Monoclinic SrSc2Te4 from first principles

This crystal was derived from SrY2Te4 (P2/m; itself a constructed crystal) by replacing Y by Sc.

How was it computed?
We optimised the atoms and lattice with plane-wave HSE06 in our DFT code, keeping the symmetry. We then ran G0W0@r2SCAN (VASP) on the result.

Computing times, on virtual CPUs of a shared Intel Xeon server
Method | k-points | One run
HSE06 (our DFT code) | 4×6×4 | 53 s on 4 CPUs
HSE06 (VASP) | 2×4×2 | not given
r2SCAN (our DFT code) | 4×6×4 | 1.7 min on 1 CPU
GLLB-SC (GPAW) | 4×6×4 | not given
r2SCANh (VASP) | 2×3×2 | not given
G0W0@r2SCAN (VASP) | 3×4×2 | not given
evGW0@r2SCAN (VASP) | 2×3×2 | not given
One run is the wall time to compute the 7-atom cell from scratch, at fixed geometry with those k-points, plus any analysis of its bands, orbitals and charges, which differs between methods. Semilocal runs correct the energies, forces and stresses of HSE06 (VASP) for a coarse k-mesh, and a single run's time leaves them out.

The G0W0@r2SCAN gap is rough, as its basis and k-mesh aren't fully converged. Spin-orbit coupling is left out of the properties listed below, though the crystal holds Te.

Where are the atoms?
The crystal is monoclinic (P2/m). Its primitive cell in JSON:
{"lattice_angstrom": [[7.2033, 0.0, -0.0172], [0.0, 4.2732, 0.0], [-2.3333, 0.0, 7.6708]], "species": ["Sr", "Sc", "Sc", "Te", "Te", "Te", "Te"], "fractional": [[0.0, 0.0, 0.0], [0.0, 0.5, 0.5], [0.5, 0.0, 0.5], [0.2399, 0.0, 0.7124], [0.7601, 0.0, 0.2876], [0.2685, 0.5, 0.2822], [0.7315, 0.5, 0.7178]]}

What does the calculation predict?
Band gap (eV): HSE06 gives 0.96, G0W0@r2SCAN gives 1.45
Formation energy (eV/atom): HSE06 gives −1.595
Volume per atom (Å³): HSE06 gives 33.71

In HSE06 the gap is direct; the valence edge is mainly Te p; the conduction edge is mainly Sc d. The self-consistent evGW0@r2SCAN in the program VASP gives a band gap of 1.61 eV. LDA+SOC in the program GPAW disagrees on the band gap, giving 0.00 eV. PBEsol in our DFT code disagrees on the band gap, giving 0.08 eV.

What is known of its stability?
At 0 K, PBEsol in our DFT code finds no imaginary vibration at the zone centre.